Relaxed crystal structures

CoSbF6 (R3), relaxed in r2SCAN+U+rVV10:
{"group": "R3", "cell": {"a": 5.265, "c": 28.647}, "sites": [["Sb", "3a", 0, 0, 0], ["Sb", "3a", 0, 0, 0.2348], ["Co", "3a", 0, 0, 0.4227], ["Co", "3a", 0, 0, 0.8154], ["F", "9b", 0.6723, 0.7298, 0.0357], ["F", "9b", 0.3503, 0.3448, 0.1168], ["F", "9b", 0.7093, 0.6717, 0.1978], ["F", "9b", 0.3179, 0.2449, 0.9601]]}

CoSbF6 (P-1), relaxed in r2SCAN+U+rVV10:
{"group": "P-1", "cell": {"a": 6.733, "b": 6.183, "c": 11.168, "alpha": 85.39, "beta": 102.78, "gamma": 90.02}, "sites": [["Co", "1a", 0, 0, 0], ["Co", "1c", 0, 0.5, 0], ["Co", "2i", 0.5011, 0.251, 0.0019], ["Sb", "2i", 0.2992, 0.0606, 0.2765], ["Sb", "2i", 0.7852, 0.7207, 0.3443], ["F", "2i", 0.3037, 0, 0.9912], ["F", "2i", 0.3012, 0.5031, 0.9853], ["F", "2i", 0.093, 0.2245, 0.1318], ["F", "2i", 0.0804, 0.7364, 0.105], ["F", "2i", 0.4904, 0.213, 0.1872], ["F", "2i", 0.2922, 0.3015, 0.3666], ["F", "2i", 0.562, 0.7436, 0.1951], ["F", "2i", 0.9034, 0.9556, 0.2649], ["F", "2i", 0.6354, 0.5141, 0.4136], ["F", "2i", 0.9099, 0.5135, 0.2715], ["F", "2i", 0.6291, 0.9463, 0.3982], ["F", "2i", -0.0016, 0.7393, 0.482]]}

CoSbF6 (R-3), relaxed in r2SCAN+U+rVV10:
{"group": "R-3", "cell": {"a": 5.238, "c": 54.199}, "sites": [["Co", "6c", 0, 0, 0.3342], ["Co", "6c", 0, 0, 0.0392], ["Sb", "6c", 0, 0, 0.4166], ["Sb", "6c", 0, 0, 0.1278], ["F", "18f", 0.6722, 0.0084, 0.0193], ["F", "18f", 0.6501, 0.7003, 0.0603], ["F", "18f", 0.9194, 0.6855, 0.1045], ["F", "18f", 0.0562, 0.3319, 0.1448]]}

CoSbF6 (P-3), relaxed in r2SCAN+U+rVV10:
{"group": "P-3", "cell": {"a": 5.279, "c": 18.644}, "sites": [["Co", "2d", "1/3", "2/3", -0.0004], ["Sb", "2c", 0, 0, 0.1396], ["Co", "2d", "2/3", "1/3", 0.2678], ["Sb", "2d", "1/3", "2/3", 0.3884], ["F", "6g", 0.3693, -0.0012, 0.0614], ["F", "6g", 0.3288, 0.2804, 0.2047], ["F", "6g", 0.0304, 0.395, 0.3226], ["F", "6g", 0.6484, 0.9616, 0.4376]]}

CoF2 (P-31m), relaxed in r2SCAN+U+rVV10:
{"group": "P-31m", "cell": {"a": 5.205, "c": 4.326}, "sites": [["Co", "1a", 0, 0, 0], ["Co", "2d", "1/3", "2/3", 0.5], ["F", "6k", 0.3324, 0, 0.2552]]}

CoSbF6 (P-1), relaxed in r2SCAN+U+rVV10:
{"group": "P-1", "cell": {"a": 5.059, "b": 8.7, "c": 20.606, "alpha": 87.14, "beta": 86.92, "gamma": 89.8}, "sites": [["Co", "2i", 0.4995, 0.1664, 0.002], ["Co", "2i", -0.0002, 0.6668, 0.0021], ["Co", "2i", -0.0227, 0.9875, 0.1112], ["Co", "2i", 0.4746, 0.4862, 0.1106], ["Sb", "2i", 0.4588, 0.1411, 0.2266], ["Sb", "2i", -0.0518, 0.6393, 0.2249], ["Sb", "2i", 0.1119, 0.2051, 0.4133], ["Sb", "2i", 0.1329, 0.7062, 0.4163], ["F", "2i", 0.3183, 0.9901, 0.0539], ["F", "2i", 0.8279, 0.1606, 0.054], ["F", "2i", 0.8172, 0.8308, 0.0541], ["F", "2i", 0.8173, 0.4906, 0.0538], ["F", "2i", 0.3283, 0.6602, 0.0538], ["F", "2i", 0.3161, 0.3297, 0.0541], ["F", "2i", 0.1736, 0.137, 0.1657], ["F", "2i", 0.6273, -0.0012, 0.1661], ["F", "2i", 0.1042, 0.7989, 0.1645], ["F", "2i", 0.6599, 0.6402, 0.1655], ["F", "2i", 0.1201, 0.4995, 0.1644], ["F", "2i", 0.6075, 0.3008, 0.1646], ["F", "2i", 0.7769, 0.1413, 0.2671], ["F", "2i", 0.2737, 0.2986, 0.2665], ["F", "2i", 0.2944, 0.9769, 0.2733], ["F", "2i", 0.2566, 0.6382, 0.2701], ["F", "2i", 0.7834, 0.7954, 0.27], ["F", "2i", 0.7878, 0.4747, 0.272], ["F", "2i", 0.1945, 0.4269, 0.4001], ["F", "2i", 0.188, 0.9237, 0.4377], ["F", "2i", 0.4602, 0.1682, 0.3747], ["F", "2i", 0.5003, 0.6982, 0.3906], ["F", "2i", 0.253, 0.2068, 0.4978], ["F", "2i", 0.2056, 0.645, 0.505]]}

CoSbF6 (P-1), relaxed in r2SCAN+U+rVV10:
{"group": "P-1", "cell": {"a": 5.51, "b": 5.006, "c": 15.328, "alpha": 93.64, "beta": 91.3, "gamma": 88.01}, "sites": [["Co", "1a", 0, 0, 0], ["Co", "1e", 0.5, 0.5, 0], ["Co", "2i", 0.6772, 0.0062, 0.1602], ["Sb", "2i", 0.1841, 0.5096, 0.2016], ["Sb", "2i", 0.791, 0.7378, 0.391], ["F", "2i", 0.1973, 0.3374, 0.0654], ["F", "2i", 0.6767, 0.165, 0.0383], ["F", "2i", 0.5113, 0.6741, 0.1201], ["F", "2i", 0.9808, 0.8137, 0.1088], ["F", "2i", 0.8648, 0.3396, 0.1854], ["F", "2i", 0.3556, 0.1475, 0.2111], ["F", "2i", 0.8323, 0.8713, 0.2714], ["F", "2i", 0.5287, 0.558, 0.3322], ["F", "2i", 0.0019, 0.4492, 0.3419], ["F", "2i", 0.5933, 0.0414, 0.4139], ["F", "2i", 0.0772, 0.9152, 0.4193], ["F", "2i", 0.7524, 0.5725, 0.4941]]}

CoSbF6 (P-1), relaxed in r2SCAN+U+rVV10:
{"group": "P-1", "cell": {"a": 5.473, "b": 4.92, "c": 33.78, "alpha": 98.95, "beta": 102.11, "gamma": 89.04}, "sites": [["Co", "1a", 0, 0, 0], ["Co", "1e", 0.5, 0.5, 0], ["Co", "2i", 0.7707, 0.0813, 0.0794], ["Co", "2i", 0.2637, 0.5707, 0.0785], ["Co", "2i", 0.5373, 0.1382, 0.1555], ["Sb", "2i", 1.0731, 0.6637, 0.1746], ["Sb", "2i", 0.7215, 0.912, 0.2626], ["Sb", "2i", 0.0159, 0.4019, 0.3717], ["Sb", "2i", 0.7174, 0.7194, 0.4487], ["F", "2i", 0.2171, 0.3399, 0.0218], ["F", "2i", 0.7266, 0.2115, 0.0241], ["F", "2i", 0.5451, 0.7356, 0.0558], ["F", "2i", 1.0489, 0.8743, 0.0566], ["F", "2i", 0.9907, 0.4373, 0.1071], ["F", "2i", 0.4667, 0.254, 0.0983], ["F", "2i", 0.3437, 0.785, 0.1355], ["F", "2i", 0.8199, 0.9373, 0.1328], ["F", "2i", 0.7427, 0.4841, 0.1682], ["F", "2i", 0.2231, 0.2841, 0.1742], ["F", "2i", 0.7291, 1.0472, 0.2099], ["F", "2i", 0.4885, 0.6457, 0.2274], ["F", "2i", 0.9804, 0.6808, 0.2446], ["F", "2i", 0.448, 0.1402, 0.2644], ["F", "2i", 0.9694, 1.1785, 0.2871], ["F", "2i", 0.7287, 0.7197, 0.3057], ["F", "2i", 0.6928, 0.2465, 0.3447], ["F", "2i", 0.1384, 0.0379, 0.3736], ["F", "2i", 0.7057, 0.7752, 0.3934], ["F", "2i", 0.417, 0.509, 0.4268], ["F", "2i", 0.8987, 0.3776, 0.4255], ["F", "2i", 0.5493, 0.0406, 0.4612], ["F", "2i", 0.0375, 0.8789, 0.4619], ["F", "2i", 0.7525, 0.5782, 0.4972]]}

CoSbF6 (P-1), relaxed in r2SCAN+U+rVV10:
{"group": "P-1", "cell": {"a": 5.158, "b": 5.584, "c": 7.438, "alpha": 80.77, "beta": 86.73, "gamma": 89.85}, "sites": [["Co", "2i", 0.2258, 0.2427, 0.2408], ["Sb", "2i", 0.2616, 0.2645, 0.7298], ["F", "2i", 0.0501, 0.5691, 0.1711], ["F", "2i", 0.065, 0.2488, 0.4929], ["F", "2i", 0.0865, 0.9457, 0.8241], ["F", "2i", 0.3795, 0.247, 0.9836], ["F", "2i", 0.4138, 0.9303, 0.3173], ["F", "2i", 0.4665, 0.5901, 0.6761]]}

CoSbF6 (P1), relaxed in r2SCAN+U+rVV10:
{"group": "P1", "cell": {"a": 5.09, "b": 5.522, "c": 7.972, "alpha": 68.26, "beta": 85.06, "gamma": 90.88}, "sites": [["Co", "1a", 0.2258, 0.2427, 0.2408], ["Co", "1a", 0.8482, 0.9331, 0.7291], ["Sb", "1a", 0.306, 0.4284, 0.7266], ["Sb", "1a", 0.738, 0.7468, 0.2362], ["F", "1a", 0.0579, 0.1299, 0.4833], ["F", "1a", 0.1264, 1.0588, 0.8543], ["F", "1a", 0.3921, 0.3381, 0.9891], ["F", "1a", 0.5123, 0.781, 0.6949], ["F", "1a", 0.9962, 0.5837, 0.8366], ["F", "1a", 0.6646, 0.254, 0.7267], ["F", "1a", 0.8612, 0.6738, 0.4615], ["F", "1a", 0.8975, 0.0906, 0.1605], ["F", "1a", 0.6178, 0.8104, 0.01], ["F", "1a", 0.5554, 0.4092, 0.3173], ["F", "1a", 0.0516, 0.6043, 0.1694], ["F", "1a", 0.421, 0.8839, 0.3072]]}

CoSbF6 (P3), relaxed in r2SCAN+U+rVV10:
{"group": "P3", "cell": {"a": 5.237, "c": 17.959}, "sites": [["Co", "1b", "1/3", "2/3", -0.0062], ["Co", "1c", "2/3", "1/3", 0], ["Co", "1a", 0, 0, 0.1151], ["Co", "1a", 0, 0, 0.8774], ["Sb", "1c", "2/3", "1/3", 0.248], ["Sb", "1a", 0, 0, 0.3866], ["Sb", "1c", "2/3", "1/3", 0.5158], ["Sb", "1b", "1/3", "2/3", 0.7492], ["F", "3d", 0.3286, 0.9908, 0.0554], ["F", "3d", 0.6754, 0.0098, 0.9392], ["F", "3d", 0.3494, 0.2987, 0.1792], ["F", "3d", 0.0824, 0.3185, 0.3143], ["F", "3d", 0.4464, 0.4279, 0.4446], ["F", "3d", 0.9366, 0.2675, 0.5669], ["F", "3d", 0.6383, 0.6942, 0.8174], ["F", "3d", 0.0163, 0.6464, 0.698]]}

CoSbF6 (P-1), relaxed in r2SCAN+U+rVV10:
{"group": "P-1", "cell": {"a": 5.247, "b": 5.242, "c": 17.999, "alpha": 87.81, "beta": 99.41, "gamma": 120.59}, "sites": [["Co", "2i", 0.6692, 0.3355, 0.0035], ["Co", "2i", 0.0845, 0.0284, 0.1203], ["Sb", "2i", 0.8494, 0.4008, 0.256], ["Sb", "2i", 0.5473, 0.7485, 0.3909], ["F", "2i", 0.367, 0.9998, 0.0586], ["F", "2i", 0.0475, 0.3495, 0.0601], ["F", "2i", 0.7054, 0.6892, 0.0585], ["F", "2i", 0.4899, 0.3323, 0.1799], ["F", "2i", 0.8457, 0.0956, 0.193], ["F", "2i", 1.0839, 0.6976, 0.184], ["F", "2i", 0.344, 0.4799, 0.299], ["F", "2i", 0.8923, 0.9086, 0.3428], ["F", "2i", 0.4554, 1.004, 0.3251], ["F", "2i", 0.7474, 1.0267, 0.4711], ["F", "2i", 0.1585, 0.578, 0.4131], ["F", "2i", 0.6131, 0.4576, 0.4358]]}

CoSbF6 (P-3), relaxed in r2SCAN+U+rVV10:
{"group": "P-3", "cell": {"a": 5.258, "c": 18.117}, "sites": [["Co", "2d", "2/3", "1/3", 0.0031], ["Co", "2c", 0, 0, 0.1166], ["Sb", "2d", "2/3", "1/3", 0.2485], ["Sb", "2d", "1/3", "2/3", 0.3796], ["F", "6g", 0.3278, 0.9906, 0.0574], ["F", "6g", 0.3491, 0.2941, 0.18], ["F", "6g", 0.1013, 0.3537, 0.3097], ["F", "6g", 0.6074, 0.9997, 0.4298]]}

CoSbF6 (P-1), relaxed in r2SCAN+U+rVV10:
{"group": "P-1", "cell": {"a": 5.207, "b": 9.11, "c": 18.139, "alpha": 80.54, "beta": 89.15, "gamma": 89.93}, "sites": [["Co", "2i", 0.0021, 0.0351, 0.3856], ["Co", "2i", 0.0008, 0.661, 0.5043], ["Co", "2i", 0.4952, 0.4577, 0.6234], ["Co", "2i", 0.4998, 0.1695, 0.5017], ["Sb", "2i", 0.0116, 0.8016, 0.1162], ["Sb", "2i", 0.0133, 0.4025, 0.244], ["Sb", "2i", 0.4633, 0.6971, 0.8912], ["Sb", "2i", 0.4923, 0.9333, 0.2498], ["F", "2i", 0.092, 0.0817, 0.8063], ["F", "2i", 0.1338, 0.2211, 0.3155], ["F", "2i", 0.1385, 0.672, 0.0557], ["F", "2i", 0.1494, 0.359, 0.8154], ["F", "2i", 0.155, 0.5923, 0.9135], ["F", "2i", 0.1564, 0.1557, 0.5563], ["F", "2i", 0.1651, 0.4733, 0.5612], ["F", "2i", 0.1707, 0.8112, 0.5597], ["F", "2i", 0.1783, 0.9704, 0.0672], ["F", "2i", 0.1938, 0.9035, 0.3225], ["F", "2i", 0.1922, 0.5261, 0.3107], ["F", "2i", 0.2428, 0.2002, 0.1574], ["F", "2i", 0.2898, 0.5847, 0.6877], ["F", "2i", 0.2999, 0.7756, 0.7948], ["F", "2i", 0.3017, 0.7537, 0.1825], ["F", "2i", 0.3054, 0.163, 0.9286], ["F", "2i", 0.3269, 0.9747, 0.6727], ["F", "2i", 0.3308, 0.0209, 0.4451], ["F", "2i", 0.3333, 0.6789, 0.4417], ["F", "2i", 0.3438, 0.3545, 0.4394], ["F", "2i", 0.3473, 0.8698, 0.9234], ["F", "2i", 0.3559, 0.3761, 0.0236], ["F", "2i", 0.3879, 0.2578, 0.6928], ["F", "2i", 0.4309, 0.4604, 0.1615]]}

ZnSbF6 (P-1), no spin, relaxed in r2SCAN+U+rVV10:
{"group": "P-1", "cell": {"a": 5.159, "b": 9.036, "c": 18.304, "alpha": 80.66, "beta": 89.25, "gamma": 89.88}, "sites": [["Zn", "2i", 0.0012, 0.0356, 0.3855], ["Zn", "2i", 0.0014, 0.6612, 0.5036], ["Zn", "2i", 0.4955, 0.4564, 0.6232], ["Zn", "2i", 0.4991, 0.1697, 0.5008], ["Sb", "2i", 0.0107, 0.8029, 0.1151], ["Sb", "2i", 0.0138, 0.4032, 0.2441], ["Sb", "2i", 0.4653, 0.6959, 0.8914], ["Sb", "2i", 0.4895, 0.9345, 0.2497], ["F", "2i", 0.0938, 0.0806, 0.8074], ["F", "2i", 0.1303, 0.2195, 0.3153], ["F", "2i", 0.14, 0.6736, 0.0546], ["F", "2i", 0.1493, 0.359, 0.8168], ["F", "2i", 0.1535, 0.5911, 0.9128], ["F", "2i", 0.1589, 0.1554, 0.5562], ["F", "2i", 0.1647, 0.4752, 0.561], ["F", "2i", 0.1703, 0.8103, 0.5599], ["F", "2i", 0.1761, 0.9738, 0.0667], ["F", "2i", 0.1897, 0.9059, 0.322], ["F", "2i", 0.1983, 0.5262, 0.3103], ["F", "2i", 0.2382, 0.201, 0.1566], ["F", "2i", 0.2896, 0.5791, 0.6882], ["F", "2i", 0.3045, 0.7731, 0.7947], ["F", "2i", 0.3038, 0.7552, 0.1808], ["F", "2i", 0.3099, 0.1631, 0.9291], ["F", "2i", 0.3232, 0.9749, 0.6734], ["F", "2i", 0.3307, 0.0194, 0.4446], ["F", "2i", 0.3358, 0.681, 0.4412], ["F", "2i", 0.3405, 0.3554, 0.4393], ["F", "2i", 0.3457, 0.8707, 0.9221], ["F", "2i", 0.3542, 0.3759, 0.0235], ["F", "2i", 0.3929, 0.2591, 0.6936], ["F", "2i", 0.4264, 0.4642, 0.1597]]}

ZnSbF6 (P-1), no spin, relaxed in r2SCAN+U+rVV10:
{"group": "P-1", "cell": {"a": 5.557, "b": 4.953, "c": 15.277, "alpha": 93.55, "beta": 90.78, "gamma": 87.86}, "sites": [["Zn", "1a", 0, 0, 0], ["Zn", "1e", 0.5, 0.5, 0], ["Zn", "2i", 0.6808, 0.0107, 0.1619], ["Sb", "2i", 0.1887, 0.5133, 0.1998], ["Sb", "2i", 0.7937, 0.7371, 0.3904], ["F", "2i", 0.2033, 0.3432, 0.0653], ["F", "2i", 0.6813, 0.1636, 0.0381], ["F", "2i", 0.5233, 0.6772, 0.1186], ["F", "2i", 0.9906, 0.8198, 0.109], ["F", "2i", 0.8747, 0.338, 0.1838], ["F", "2i", 0.3636, 0.1463, 0.2098], ["F", "2i", 0.8383, 0.874, 0.2703], ["F", "2i", 0.5359, 0.557, 0.3309], ["F", "2i", 0.0053, 0.4471, 0.341], ["F", "2i", 0.5957, 0.0434, 0.4135], ["F", "2i", 0.076, 0.9171, 0.4188], ["F", "2i", 0.7532, 0.5696, 0.4939]]}

CoSbF6 (P21), relaxed in r2SCAN+U+rVV10:
{"group": "P2_1", "cell": {"a": 5.586, "b": 7.802, "c": 10.25, "beta": 103.01}, "sites": [["Co", "2a", 0.0019, 0, 0.0028], ["Co", "2a", 0.2399, 0.2474, 0.8271], ["Sb", "2a", 0.2408, 0.3115, 0.5212], ["Sb", "2a", 0.4319, 0.7515, 0.8126], ["F", "2a", 0.011, 0.2759, 0.6354], ["F", "2a", 0.0018, 0.8973, 0.6204], ["F", "2a", 0.0155, 0.749, 0.0602], ["F", "2a", 0.1924, 0.0919, 0.4489], ["F", "2a", 0.21, 0.5039, 0.8574], ["F", "2a", 0.2201, 0.994, 0.8654], ["F", "2a", 0.2893, 0.4229, 0.1458], ["F", "2a", 0.2935, 0.0766, 0.1516], ["F", "2a", 0.3076, 0.532, 0.5954], ["F", "2a", 0.4596, 0.2248, 0.6836], ["F", "2a", 0.4931, 0.345, 0.4286], ["F", "2a", 0.4744, 0.7469, 0.0112]]}
